Relaxed structures from a DFT study of one Au atom on free-standing monolayer 1T-HfSe2 with two Se vacancies, one in each face and as close as they can be

They can include metastable forms and reference structures, such as a clean host or a free molecule. Learned potentials proposed many of the starting structures, and made any amorphous part.

A slab (AuHf16Se30, net moment 1 μB), relaxed in r2SCAN+rVV10:
47
Lattice="15.019 0 0 -7.5095 13.0068 0 0 0 17" pbc="T T F"
Se 4.747 2.742 6.849
Se 10.284 5.941 6.842
Se 2.842 5.954 6.826
Se -0.932 12.495 6.827
Se 0.884 2.661 6.912
Se 8.457 2.705 6.94
Se 12.174 2.731 6.89
Se -0.957 5.961 6.859
Se 6.569 5.976 6.94
Se -2.827 9.201 6.858
Se 0.943 9.217 6.858
Se 8.451 9.183 6.888
Se -4.761 12.445 6.909
Se 4.703 9.28 6.986
Se 2.878 12.444 6.987
Hf 2.927 1.69 8.338
Hf 0.963 4.938 8.389
Hf 12.142 4.974 8.44
Hf 10.375 8.033 8.44
Hf -0.949 8.125 8.379
Hf 2.761 8.057 8.425
Hf -2.752 11.374 8.388
Hf 0.847 11.374 8.426
Hf 6.593 1.631 8.503
Hf 10.29 1.643 8.504
Hf -1.037 1.997 8.533
Hf 4.705 4.899 8.502
Hf 8.446 4.879 8.536
Hf 6.565 8.094 8.503
Hf -6.299 11.117 8.53
Hf 4.384 11.205 8.702
Au 0.883 0.514 9.887
Se 12.361 0.509 9.918
Se 6.621 10.456 9.915
Se 4.639 0.536 9.982
Se 2.782 3.752 9.982
Se 10.335 3.802 10.05
Se 0.91 7.034 9.988
Se -2.786 7.066 10.044
Se 8.458 7.054 10.049
Se -0.964 10.281 9.988
Se 8.444 0.526 10.059
Se 6.558 3.79 10.073
Se -0.929 3.922 10.102
Se 4.677 7.053 10.057
Se -4.58 10.247 10.101
Se 2.654 10.205 10.174

A slab (Hf16Se30), relaxed in r2SCAN+rVV10:
46
Lattice="15.019 0 0 -7.5095 13.0068 0 0 0 17" pbc="T T F"
Se 4.819 2.81 6.809
Se 12.123 2.729 6.902
Se -0.987 5.956 6.9
Se 2.81 5.959 6.871
Se 10.266 5.955 6.896
Se -2.869 9.216 6.9
Se 0.9 9.218 6.896
Se 8.401 9.177 6.902
Se -0.968 12.503 6.87
Se 0.866 2.59 6.998
Se 8.456 2.731 6.974
Se 6.569 5.999 6.974
Se 4.664 9.282 7.022
Se 2.838 12.447 7.022
Se -4.858 12.504 6.998
Hf 3.057 1.793 8.248
Hf 0.92 4.915 8.435
Hf -0.987 8.129 8.42
Hf -2.817 11.388 8.434
Hf 6.628 1.644 8.537
Hf 13.89 1.925 8.498
Hf 4.713 4.96 8.538
Hf 12.12 4.972 8.498
Hf 2.726 8.062 8.456
Hf 10.342 8.051 8.498
Hf 8.587 11.11 8.498
Hf 0.812 11.378 8.456
Hf 10.267 1.638 8.555
Hf 8.432 4.896 8.578
Hf 6.528 8.114 8.555
Hf 4.374 11.224 8.732
Se 12.309 0.516 9.98
Se 4.599 0.582 9.967
Se 2.779 3.734 9.968
Se 0.874 7.025 10.02
Se -1.014 10.293 10.02
Se 6.577 10.444 9.98
Se 8.413 0.524 10.109
Se -0.953 3.847 10.103
Se 6.538 3.803 10.105
Se 10.313 3.803 10.096
Se -2.821 7.07 10.091
Se 4.636 7.066 10.11
Se 8.426 7.071 10.096
Se -4.68 10.301 10.102
Se 2.625 10.215 10.191
